Relaxed crystal structures

Y2Pt2Te5 (R-3m), relaxed in r2SCAN+rVV10:
{"group": "R-3m", "cell": {"a": 4.148, "c": 52.108}, "sites": [["Y", "6c", 0, 0, 0.3726], ["Pt", "6c", 0, 0, 0.153], ["Te", "3a", 0, 0, 0], ["Te", "6c", 0, 0, 0.2612], ["Te", "6c", 0, 0, 0.465]]}

Y2Pt2Te5 (P42/m), relaxed in r2SCAN+rVV10:
{"group": "P4_2/m", "cell": {"a": 8.427, "c": 7.347}, "sites": [["Y", "4j", 0.2734, 0.1187, 0], ["Pt", "4j", 0.3229, 0.5859, 0], ["Te", "8k", 0.2038, 0.4046, 0.2581], ["Te", "2e", 0, 0, 0.25]]}

Y2Pt2Te5 (Pna21), no spin, relaxed in r2SCAN+rVV10:
{"group": "Pna2_1", "cell": {"a": 13.866, "b": 4.353, "c": 16.673}, "sites": [["Y", "4a", 0.2072, -0.0549, 0], ["Y", "4a", 0.0355, 0.088, 0.3218], ["Pt", "4a", 1.005, 0.6029, 0.0796], ["Pt", "4a", 0.2689, 0.586, 0.1851], ["Te", "4a", 0.1938, 0.5948, 0.3321], ["Te", "4a", 0.3591, 0.4921, 0.0458], ["Te", "4a", 0.126, 0.2233, 0.1492], ["Te", "4a", 0.4267, 0.8884, 0.2216], ["Te", "4a", 0.4295, -0.0355, 0.4345]]}

Y2Pt2Te5 (C2/m), relaxed in r2SCAN+rVV10:
{"group": "C2/m", "cell": {"a": 7.124, "b": 12.474, "c": 18.009, "beta": 98.47}, "sites": [["Y", "8j", 0.3744, 0.3337, 0.1037], ["Y", "4i", 0.0929, 0, 0.2864], ["Pt", "4i", 0.1488, 0, 0.4575], ["Pt", "8j", 0.1543, 0.3341, 0.4612], ["Te", "2a", 0, 0, 0], ["Te", "4g", 0, 0.3381, 0], ["Te", "4i", 0.7114, 0, 0.2004], ["Te", "8j", 0.7484, 0.3243, 0.211], ["Te", "4i", 0.4738, 0, 0.3966], ["Te", "8j", 0.4586, 0.3276, 0.3956]]}

Y2Pt2Te5 (P21/m), relaxed in r2SCAN+rVV10:
{"group": "P2_1/m", "cell": {"a": 13.367, "b": 4.176, "c": 38.629, "beta": 86.37}, "sites": [["Y", "2e", 0.0781, 0.75, 0.0402], ["Y", "2e", 0.4071, 0.75, 0.04], ["Y", "2e", 0.5634, 0.25, 0.1187], ["Y", "2e", 0.8923, 0.25, 0.1184], ["Y", "2e", 0.0492, 0.75, 0.2002], ["Y", "2e", 0.378, 0.75, 0.1995], ["Y", "2e", 0.532, 0.25, 0.2759], ["Y", "2e", 0.8666, 0.25, 0.2749], ["Te", "2e", 0.2426, 0.25, 0.0399], ["Te", "2e", 0.5727, 0.25, 0.0395], ["Te", "2e", 0.9129, 0.25, 0.0394], ["Te", "2e", 0.728, 0.75, 0.1187], ["Te", "2e", 0.3982, 0.75, 0.1194], ["Te", "2e", 0.057, 0.75, 0.1198], ["Te", "2e", 0.2134, 0.25, 0.1989], ["Te", "2e", 0.5451, 0.25, 0.1979], ["Te", "2e", 0.8816, 0.25, 0.198], ["Te", "2e", 0.6973, 0.75, 0.2786], ["Te", "2e", 0.3729, 0.75, 0.2787], ["Te", "2e", 0.0242, 0.75, 0.2794], ["Te", "2e", 0.5459, 0.25, 0.3622], ["Te", "2e", 0.0458, 0.25, 0.3652], ["Te", "2e", 0.2926, 0.75, 0.3658], ["Te", "2e", 0.8036, 0.75, 0.364], ["Pt", "2e", 0.7155, 0.25, 0.3932], ["Pt", "2e", 0.2132, 0.25, 0.3965], ["Pt", "2e", 0.4641, 0.75, 0.3942], ["Pt", "2e", 0.967, 0.75, 0.3969], ["Pt", "2e", 0.8787, 0.25, 0.4329], ["Pt", "2e", 0.3808, 0.25, 0.4328], ["Pt", "2e", 0.1312, 0.75, 0.4344], ["Pt", "2e", 0.6311, 0.75, 0.4313], ["Te", "2e", 0.5501, 0.25, 0.4629], ["Te", "2e", 0.0459, 0.25, 0.4654], ["Te", "2e", 0.3007, 0.75, 0.4646], ["Te", "2e", 0.7964, 0.75, 0.4642]]}

Y2Pt2Te5 (R-3), relaxed in r2SCAN+rVV10:
{"group": "R-3", "cell": {"a": 7.815, "c": 124.171}, "sites": [["Y", "6c", 0, 0, 0.3354], ["Y", "6c", 0, 0, 0.0254], ["Y", "6c", 0, 0, 0.6962], ["Y", "6c", 0, 0, 0.3862], ["Y", "6c", 0, 0, 0.0569], ["Y", "6c", 0, 0, 0.7473], ["Y", "6c", 0, 0, 0.4177], ["Y", "6c", 0, 0, 0.1041], ["Te", "18f", 0.3569, 0.3333, 0.0137], ["Te", "18f", 0.3096, -0.0008, 0.0411], ["Te", "18f", 0.0211, 0.6651, 0.0685], ["Te", "18f", 0.9775, 0.3444, 0.0962], ["Te", "18f", 0.1743, 0.3376, 0.1228], ["Te", "6c", 0, 0, 0.789], ["Pt", "6c", 0, 0, 0.1326], ["Pt", "18f", 0.4977, 0.0028, 0.133], ["Pt", "6c", 0, 0, 0.4786], ["Pt", "18f", 0.3324, 0.1697, 0.145], ["Te", "18f", 0.1631, 0.3322, 0.1554], ["Te", "6c", 0, 0, 0.822]]}

Y2Pt2Te5 (C2/m), relaxed in r2SCAN+rVV10:
{"group": "C2/m", "cell": {"a": 35.6, "b": 4.149, "c": 7.276, "beta": 106.4}, "sites": [["Y", "4i", 0.8673, 0, 0.0583], ["Y", "4i", 0.752, 0, 0.2527], ["Te", "4i", 0.3068, 0, 0.1556], ["Te", "4i", 0.8016, 0, 0.6586], ["Te", "4i", 0.3915, 0, 0.7644], ["Te", "4i", 0.4221, 0, 0.3169], ["Te", "4i", 0.9875, 0, 0.7133], ["Pt", "4i", 0.4743, 0, 0.1133], ["Pt", "4i", 0.9349, 0, 0.9062]]}

Y2Pt2Te5 (C2/m), relaxed in r2SCAN+rVV10:
{"group": "C2/m", "cell": {"a": 14.289, "b": 4.182, "c": 71.089, "beta": 92.95}, "sites": [["Y", "4i", 0.7288, 0, 0.0261], ["Y", "4i", 0.4622, 0, 0.0531], ["Y", "4i", 0.9201, 0, 0.1053], ["Y", "4i", 0.6533, 0, 0.1323], ["Y", "4i", 0.1121, 0, 0.1846], ["Y", "4i", 0.8446, 0, 0.2112], ["Y", "4i", 0.3062, 0, 0.264], ["Y", "4i", 1.0377, 0, 0.2893], ["Te", "4i", 0.0956, 0, 0.0396], ["Te", "4i", 0.2868, 0, 0.1188], ["Te", "4i", 0.4788, 0, 0.198], ["Te", "4i", 0.6724, 0, 0.2767], ["Te", "4i", 0.825, 0, 0.0657], ["Te", "4i", 0.3662, 0, 0.0135], ["Te", "4i", 1.0164, 0, 0.145], ["Te", "4i", 0.5573, 0, 0.0927], ["Te", "4i", 0.2089, 0, 0.2243], ["Te", "4i", 0.749, 0, 0.1718], ["Te", "4i", 0.408, 0, 0.3041], ["Te", "4i", 0.9417, 0, 0.2506], ["Te", "4i", 0.1534, 0, 0.3273], ["Te", "4i", 0.7304, 0, 0.3705], ["Te", "4i", 0.282, 0, 0.414], ["Te", "4i", 0.8257, 0, 0.4592], ["Te", "4i", 0.3658, 0, 0.5053], ["Te", "4i", 0.979, 0, 0.3534], ["Te", "4i", 0.5482, 0, 0.4016], ["Te", "4i", 0.0929, 0, 0.4484], ["Pt", "4i", 0.7615, 0, 0.3356], ["Pt", "4i", 0.3317, 0, 0.3795], ["Pt", "4i", 0.8824, 0, 0.4249], ["Pt", "4i", 0.4225, 0, 0.4709], ["Pt", "4i", 0.3808, 0, 0.3425], ["Pt", "4i", 0.9508, 0, 0.3899], ["Pt", "4i", 0.4968, 0, 0.4364], ["Pt", "4i", 0.0373, 0, 0.4828]]}

Y2Pt2Te5 (P-1), relaxed in r2SCAN+rVV10:
{"group": "P-1", "cell": {"a": 8.32, "b": 13.841, "c": 19.854, "alpha": 85.35, "beta": 80.75, "gamma": 72.56}, "sites": [["Y", "2i", 0.7167, 0.7482, 0.0858], ["Y", "2i", 0.5587, 0.0812, 0.074], ["Y", "2i", 0.389, 0.4106, 0.0754], ["Y", "2i", 0.2201, 0.7431, 0.0857], ["Y", "2i", 0.1651, 0.2374, 0.2269], ["Y", "2i", -0.0081, 0.5745, 0.2412], ["Y", "2i", 0.8316, 0.8972, 0.2441], ["Y", "2i", 0.6764, 0.2373, 0.2274], ["Te", "2i", 0.2143, 0.245, 0.0727], ["Te", "2i", 0.0472, 0.5768, 0.0854], ["Te", "2i", 0.8896, 0.9135, 0.0875], ["Te", "2i", 0.7345, 0.2468, 0.0734], ["Te", "2i", 0.5603, 0.5765, 0.08], ["Te", "2i", 0.3815, 0.915, 0.0814], ["Te", "2i", 0.1754, 0.7359, 0.2395], ["Te", "2i", -0.0038, 0.0681, 0.2447], ["Te", "2i", 0.8349, 0.401, 0.2357], ["Te", "2i", 0.6576, 0.7367, 0.2415], ["Te", "2i", 0.4966, 0.074, 0.2297], ["Te", "2i", 0.337, 0.4011, 0.2331], ["Te", "2i", 0.1584, 0.246, 0.3938], ["Te", "2i", 0.2908, 0.5001, 0.4017], ["Te", "2i", 0.413, 0.7417, 0.4059], ["Te", "2i", 0.5569, -0.0144, 0.3998], ["Te", "2i", 0.6633, 0.2482, 0.3929], ["Te", "2i", 0.7961, 0.506, 0.3958], ["Te", "2i", 0.906, 0.7392, 0.4075], ["Te", "2i", 0.0461, -0.011, 0.4053], ["Pt", "2i", 0.0565, 0.4182, 0.4583], ["Pt", "2i", 0.1772, 0.6663, 0.467], ["Pt", "2i", 0.3164, 0.9134, 0.4643], ["Pt", "2i", 0.4326, 0.1647, 0.4536], ["Pt", "2i", 0.5653, 0.4194, 0.457], ["Pt", "2i", 0.6707, 0.6651, 0.4724], ["Pt", "2i", 0.8094, 0.9124, 0.4672], ["Pt", "2i", 0.9257, 0.1655, 0.4586]]}

Y2Pt2Te5 (P-1), relaxed in r2SCAN+rVV10:
{"group": "P-1", "cell": {"a": 13.403, "b": 4.177, "c": 38.471, "alpha": 86.07, "beta": 85.64, "gamma": 90.1}, "sites": [["Y", "2i", 0.0771, 0.7241, 0.0403], ["Y", "2i", 0.4055, 0.7247, 0.0404], ["Y", "2i", 0.5591, 0.1741, 0.12], ["Y", "2i", 0.8877, 0.1745, 0.1192], ["Y", "2i", 0.0415, 0.6224, 0.2005], ["Y", "2i", 0.3695, 0.6224, 0.2014], ["Y", "2i", 0.5216, 0.0801, 0.279], ["Y", "2i", 0.8535, 0.0742, 0.2771], ["Te", "2i", 0.2413, 0.2246, 0.0401], ["Te", "2i", 0.5704, 0.2256, 0.0399], ["Te", "2i", 0.9119, 0.2239, 0.0396], ["Te", "2i", 0.7233, 0.6741, 0.1197], ["Te", "2i", 0.3943, 0.6729, 0.1206], ["Te", "2i", 0.0525, 0.6746, 0.1201], ["Te", "2i", 0.2055, 0.1226, 0.2006], ["Te", "2i", 0.5358, 0.1245, 0.2002], ["Te", "2i", 0.8755, 0.1232, 0.1988], ["Te", "2i", 0.6883, 0.5805, 0.2764], ["Te", "2i", 0.3617, 0.5667, 0.2814], ["Te", "2i", 0.0116, 0.5773, 0.2803], ["Te", "2i", 0.5515, 0.3189, 0.3629], ["Te", "2i", 0.0553, 0.3389, 0.3652], ["Te", "2i", 0.2991, 0.843, 0.3649], ["Te", "2i", 0.8074, 0.852, 0.3618], ["Pt", "2i", 0.7204, 0.3255, 0.3932], ["Pt", "2i", 0.2198, 0.3215, 0.3965], ["Pt", "2i", 0.468, 0.8041, 0.3943], ["Pt", "2i", 0.9707, 0.8203, 0.3949], ["Pt", "2i", 0.8833, 0.2966, 0.4321], ["Pt", "2i", 0.3842, 0.2788, 0.4333], ["Pt", "2i", 0.133, 0.7972, 0.4338], ["Pt", "2i", 0.6339, 0.8012, 0.4314], ["Te", "2i", 0.5525, 0.2817, 0.4632], ["Te", "2i", 0.0478, 0.2764, 0.465], ["Te", "2i", 0.3006, 0.7583, 0.4651], ["Te", "2i", 0.7991, 0.777, 0.4633]]}

Y2Pt2Te5 (C2/m), no spin, relaxed in r2SCAN+rVV10:
{"group": "C2/m", "cell": {"a": 14.339, "b": 4.201, "c": 35.328, "beta": 91.69}, "sites": [["Y", "4i", 0.7274, 0, 0.0528], ["Y", "4i", 0.4571, 0, 0.1056], ["Y", "4i", 0.9139, 0, 0.2122], ["Y", "4i", 0.6426, 0, 0.2622], ["Te", "4i", 0.0926, 0, 0.0794], ["Te", "4i", 0.2785, 0, 0.237], ["Te", "4i", 0.8211, 0, 0.1322], ["Te", "4i", 0.3643, 0, 0.0266], ["Te", "4i", 1.0126, 0, 0.2924], ["Te", "4i", 0.5496, 0, 0.1847], ["Te", "4i", 0.7527, 0, 0.3385], ["Te", "4i", 0.3204, 0, 0.4251], ["Te", "4i", 0.8684, 0, 0.514], ["Te", "4i", 0.5707, 0, 0.3912], ["Pt", "4i", 0.3576, 0, 0.3555], ["Pt", "4i", 0.9179, 0, 0.4436], ["Pt", "4i", 0.9741, 0, 0.3697], ["Pt", "4i", 0.5336, 0, 0.4643]]}

Y2Pt2Te5 (C2/m), relaxed in r2SCAN+rVV10:
{"group": "C2/m", "cell": {"a": 26.846, "b": 4.007, "c": 20.778, "beta": 118.72}, "sites": [["Y", "4i", 0.1352, 0, 0.1582], ["Y", "4i", 0.2753, 0, 0.1333], ["Y", "4i", 0.3093, 0, 0.3509], ["Y", "4i", 0.3507, 0, 0.5718], ["Pt", "4i", 0.0541, 0, 0.4067], ["Pt", "4i", 0.1422, 0, 0.0191], ["Pt", "4i", 0.3842, 0, 0.2675], ["Pt", "4i", 0.4093, 0, 0.7589], ["Te", "4i", 0.0247, 0, 0.1545], ["Te", "4i", 0.0942, 0, 0.6403], ["Te", "4i", 0.1237, 0, 0.8231], ["Te", "4i", 0.1618, 0, 0.3172], ["Te", "4i", 0.2209, 0, 0.5562], ["Te", "4i", 0.2614, 0, 0.7808], ["Te", "4i", 0.301, 0, 0.9965], ["Te", "4i", 0.422, 0, 0.9775], ["Te", "4i", 0.428, 0, 0.5014], ["Te", "4i", 0.4785, 0, 0.6895]]}
